Relaxed surfaces of Ba3Sc2Cd2P2O5 (I4/mmm)

Miller indices refer to the conventional cell with roughly a = 4.2 Å, c = 28.3 Å. A slab's termination, or an adsorbate's site, needn't be the most stable one. Unless it was free, the lattice is the bulk crystal's, which may come from another functional.

A (105) slab (24 Ba, 16 Cd, 40 O, 16 P and 16 Sc atoms), relaxed in r2SCAN:
112
Lattice="8.4657 0 0 -2.1164 17.7754 0 0 0 29.4042" pbc="T T F"
O 0 8.57 8.212
O 4.233 8.365 8.296
Ba 0.001 11.571 8.495
Sc 2.16 8.624 8.698
Sc 6.305 8.624 8.697
Cd -0.006 2.069 8.755
Cd 4.237 2.072 8.761
Ba 0 5.835 9.003
Ba 4.233 5.798 9.015
P 2.109 17.268 9.295
P 6.355 17.265 9.294
P 2.112 3.372 9.423
P 6.353 3.377 9.414
O 1.896 13.139 9.421
O 6.569 13.138 9.421
Ba 4.233 14.383 9.721
O 2.094 7.114 9.924
O 6.372 7.114 9.923
O 2.038 10.127 9.865
O 6.427 10.126 9.865
Ba -0.002 14.748 10.206
Cd 6.35 0.65 10.258
Cd 2.115 0.703 10.287
Sc 2.163 11.858 10.936
Sc 6.302 11.857 10.935
O 0 11.864 11.131
O 4.233 12.078 11.118
Ba 4.232 9.123 11.535
O 0 5.942 11.627
O 4.233 5.96 11.623
Ba 0 9.1 11.556
Sc 2.115 6.133 11.858
Sc 6.35 6.134 11.857
Cd 2.137 17.24 11.998
Cd 6.327 17.236 11.996
Ba -0.002 3.283 12.265
Ba 4.234 3.282 12.273
O 2.16 10.733 12.802
O 6.306 10.733 12.802
P 2.118 14.662 12.837
P 6.348 14.666 12.847
P 2.118 0.78 13.041
P 6.347 0.787 13.043
O 2.126 7.705 13.057
O 6.34 7.706 13.055
O 2.124 4.664 13.285
O 6.342 4.665 13.285
Ba -0.001 12.143 13.755
Ba 4.234 12.173 13.787
Cd 0.002 15.973 13.824
Cd 4.231 15.963 13.797
Sc 2.124 9.297 14.291
Sc 6.342 9.297 14.29
O 0 9.442 14.41
O 4.233 9.418 14.435
Ba 0 6.434 14.709
Ba 4.233 6.437 14.695
O 4.233 3.429 14.994
O 0 3.453 14.969
Sc 2.109 3.574 15.113
Sc 6.357 3.575 15.114
Ba -0.001 0.698 15.618
Ba 4.234 0.729 15.649
Cd 2.114 14.674 15.58
Cd 6.352 14.684 15.607
O 2.109 8.208 16.12
O 6.357 8.206 16.119
O 2.107 5.166 16.347
O 6.359 5.165 16.349
P 2.115 12.091 16.363
P 6.352 12.085 16.362
O 2.072 2.139 16.602
O 6.393 2.139 16.602
P -0.002 15.985 16.567
P 4.234 15.981 16.558
Ba -0.002 9.59 17.131
Ba 4.235 9.589 17.14
Cd -0.021 13.407 17.406
Cd 4.255 13.411 17.408
Sc 2.118 6.738 17.546
Sc 6.348 6.737 17.547
Ba 4.233 3.772 17.848
O 0 6.912 17.781
O 4.233 6.93 17.777
Ba 0.001 3.748 17.87
O 0 0.793 18.286
O 4.233 1.008 18.273
Sc 2.07 1.013 18.468
Sc 6.397 1.014 18.469
Cd 2.118 12.168 19.117
Cd 6.349 12.222 19.147
Ba 2.118 15.899 19.198
O 2.194 2.745 19.539
O 6.272 2.746 19.539
O 2.139 5.757 19.48
O 6.327 5.758 19.481
Ba 6.349 16.264 19.683
P 2.121 9.5 19.981
P 6.346 9.495 19.991
O 0.22 17.508 19.983
O 4.014 17.509 19.983
P 0.007 13.379 20.109
P 4.227 13.382 20.11
Ba 4.233 7.037 20.401
Ba 0 7.074 20.389
Cd -0.005 10.8 20.643
Cd 4.238 10.802 20.649
Sc 2.073 4.248 20.707
Sc 6.393 4.248 20.707
Ba 4.232 1.301 20.909
O 0 4.507 21.108
O 4.232 4.301 21.192

A (105) slab (12 Ba, 8 Cd, 20 O, 8 P and 8 Sc atoms), relaxed in r2SCAN with the first 21 atoms held:
56
Lattice="4.2329 0 0 -2.1164 17.7754 0 0 0 29.022" pbc="T T F"
Cd 2.116 17.213 12.151
Ba 0 3.31 12.386
O 2.116 10.735 12.619
P 2.116 14.635 12.875
O 2.116 7.696 13.002
P 2.116 0.756 13.128
O 2.116 4.657 13.384
Ba 0 12.081 13.617
Cd 0 15.953 13.852
Sc 2.116 9.276 14.173
O 0 9.475 14.32
Ba 0 6.436 14.702
O 0 3.397 15.084
Sc 2.116 3.595 15.231
Cd 2.116 14.694 15.552
Ba 0 0.79 15.787
O 2.116 8.215 16.02
P 2.116 12.115 16.276
O 2.116 5.176 16.403
P 0 16.012 16.529
O 2.116 2.137 16.785
O 0 8.567 8.229
Ba 0 11.599 8.346
Sc 2.116 8.604 8.631
Cd 0 2.087 8.872
Ba 0 5.792 9.027
O 2.116 13.084 9.204
P 2.116 17.31 9.384
P 2.116 3.421 9.491
O 2.116 10.254 9.612
O 2.116 7.179 9.941
Ba 0 14.803 10.138
Cd 2.116 0.718 10.441
Sc 2.116 11.906 10.879
O 0 11.977 10.892
Ba 0 9.001 11.501
O 0 5.95 11.619
Sc 2.116 6.067 11.891
Ba 0 9.604 17.086
Cd 0 13.469 17.364
Sc 2.116 6.758 17.584
O 0 7.009 17.717
Ba 0 3.718 18.087
O 0 0.922 18.349
Sc 2.116 1.094 18.741
Cd 2.116 12.204 19.043
O 2.116 5.876 19.495
O 2.116 2.937 19.587
Ba 2.116 16.217 19.621
P 2.116 9.569 19.865
O 0 17.369 19.946
P 0 13.381 20.041
Ba 0 7.112 20.412
Cd 0 10.834 20.58
Sc 2.116 4.356 20.813
O 0 4.669 21.18

A (103) slab (9 Ba, 6 Cd, 15 O, 6 P and 6 Sc atoms), relaxed in r2SCAN with the first 19 atoms held:
42
Lattice="4.2329 0 0 -2.1164 15.63 0 0 0 27.9496" pbc="T T F"
Ba 0 7.777 11.768
Sc 2.116 13.989 12.213
O 0 14.215 12.314
Cd 0 3.946 12.381
O 2.116 9.308 12.449
P 2.116 5.446 13.048
Ba 0 11.331 13.348
P 0 1.587 13.649
O 2.116 13.355 14.248
Cd 2.116 3.086 14.315
O 0 8.448 14.383
Sc 2.116 8.674 14.483
Ba 0 14.886 14.928
O 2.116 10.472 15.282
Ba 0 6.057 15.636
Sc 2.116 12.269 16.081
Cd 0 2.227 16.249
O 0 12.495 16.182
O 2.116 7.588 16.316
Ba 0 9.677 7.984
Cd 0 5.897 8.619
O 2.116 11.052 8.663
P 2.116 7.333 8.955
P 0 3.466 9.674
Ba 0 13.014 9.773
Cd 2.116 4.816 10.391
O 2.116 14.892 10.385
O 0 10.195 10.505
Sc 2.116 10.361 10.62
Ba 2.116 0.975 10.888
O 2.116 12.149 11.47
P 2.116 3.675 16.968
Ba 0 9.547 17.197
P 2.116 15.515 17.729
Cd 2.116 1.311 18.1
O 0 6.856 18.164
Sc 2.116 7.05 18.217
O 2.116 11.773 18.154
Ba 0 13.257 18.757
O 2.116 8.917 18.86
Sc 2.116 10.602 19.749
O 0 10.974 20.047

A (001) slab (6 Ba, 4 Cd, 10 O, 4 P and 4 Sc atoms), relaxed in r2SCAN with the first 10 atoms held:
28
Lattice="5.9862 0 0 0 5.9862 0 0 0 30.0823" pbc="T T F"
P 0 0 12.792
P 2.993 2.993 12.792
Ba 2.993 0 14.402
Ba 0 2.993 14.402
O 1.497 1.497 16.078
O 4.49 1.497 16.078
O 1.497 4.49 16.078
O 4.49 4.49 16.078
Sc 0 0 16.325
Sc 2.993 2.993 16.325
Ba 0 0 8.344
P 2.993 0 9.498
P 0 2.993 9.498
Cd 1.524 1.524 11.151
Cd 4.462 1.524 11.151
Cd 1.524 4.462 11.151
Cd 4.462 4.462 11.151
Ba 0 2.993 18.21
O 0 0 18.298
O 2.993 2.993 18.298
Ba 2.993 0 18.483
Sc 0 0 20.241
Sc 2.993 2.993 20.241
O 1.447 1.546 20.52
O 4.539 1.546 20.52
O 1.447 4.441 20.52
O 4.539 4.441 20.52
Ba 0 2.993 21.932

A (101) slab (18 Ba, 12 Cd, 30 O, 12 P and 12 Sc atoms), relaxed in r2SCAN:
84
Lattice="8.4657 0 0 -2.1164 14.4383 0 0 0 28.3614" pbc="T T F"
Ba 6.35 3.034 8.326
O 0.152 1.852 8.395
O 4.081 1.853 8.396
Ba 0 14.12 8.383
Ba 2.117 3.414 8.557
Cd -0.008 7.306 8.814
Cd 4.24 7.305 8.825
P 2.117 8.577 9.099
P 6.349 8.599 9.117
O 0.002 11.716 9.595
O 4.233 11.597 9.906
Sc 2.156 11.697 9.925
Sc 6.31 11.693 9.924
O 2.019 13.68 10.115
O 6.448 13.679 10.111
Sc -0.048 1.211 10.309
Sc 4.281 1.212 10.31
O 2.116 1.47 10.408
O 6.349 1.597 10.371
P -0.021 4.958 10.508
P 4.253 4.956 10.514
Cd 2.115 6.523 10.868
Cd 6.35 6.535 10.867
Ba 0.001 9.571 11.573
Ba 4.232 9.555 11.613
O 2.069 11.237 11.828
O 6.397 11.24 11.829
Ba 4.235 13.455 12.071
Ba -0.001 13.475 12.163
O -0.019 1.302 12.424
O 4.251 1.306 12.426
Ba 2.116 2.951 12.602
Ba 6.349 2.999 12.607
Cd -0.004 6.109 13.025
Cd 4.237 6.112 13.031
P 2.114 7.697 13.412
P 6.351 7.707 13.424
O 0 10.981 13.888
O 4.233 10.998 13.884
Sc 2.1 11.225 13.961
Sc 6.366 11.224 13.961
O 2.116 13.197 14.181
O 6.349 13.197 14.181
Sc -0.016 0.733 14.4
Sc 4.249 0.731 14.4
O 2.117 0.958 14.478
O 6.349 0.976 14.473
P -0.002 4.249 14.937
P 4.235 4.26 14.949
Cd 2.113 5.844 15.331
Cd 6.353 5.847 15.336
Ba 0 8.957 15.754
Ba 4.233 9.005 15.76
O 2.098 10.651 15.935
O 6.368 10.655 15.937
Ba 4.234 12.92 16.198
Ba -0.002 12.94 16.29
O -0.048 0.716 16.532
O 4.28 0.719 16.533
Ba 2.117 2.401 16.748
Ba 6.348 2.385 16.788
Cd 0 5.421 17.495
Cd 4.234 5.433 17.493
P 2.097 7 17.848
P 6.37 6.999 17.854
O 0 10.359 17.99
O 4.233 10.487 17.953
Sc 2.069 10.744 18.051
Sc 6.397 10.746 18.052
O 2.214 12.714 18.247
O 6.25 12.716 18.25
Sc 0.039 0.263 18.437
Sc 4.193 0.259 18.437
O 2.117 0.359 18.456
O 6.347 0.24 18.767
P 0.001 3.357 19.244
P 4.233 3.379 19.262
Cd 6.357 4.65 19.548
Cd 2.109 4.651 19.536
Ba 4.233 8.543 19.804
Ba 0 8.922 20.035
O 2.268 10.104 19.965
O 6.197 10.104 19.966
Ba 4.233 12.275 19.978
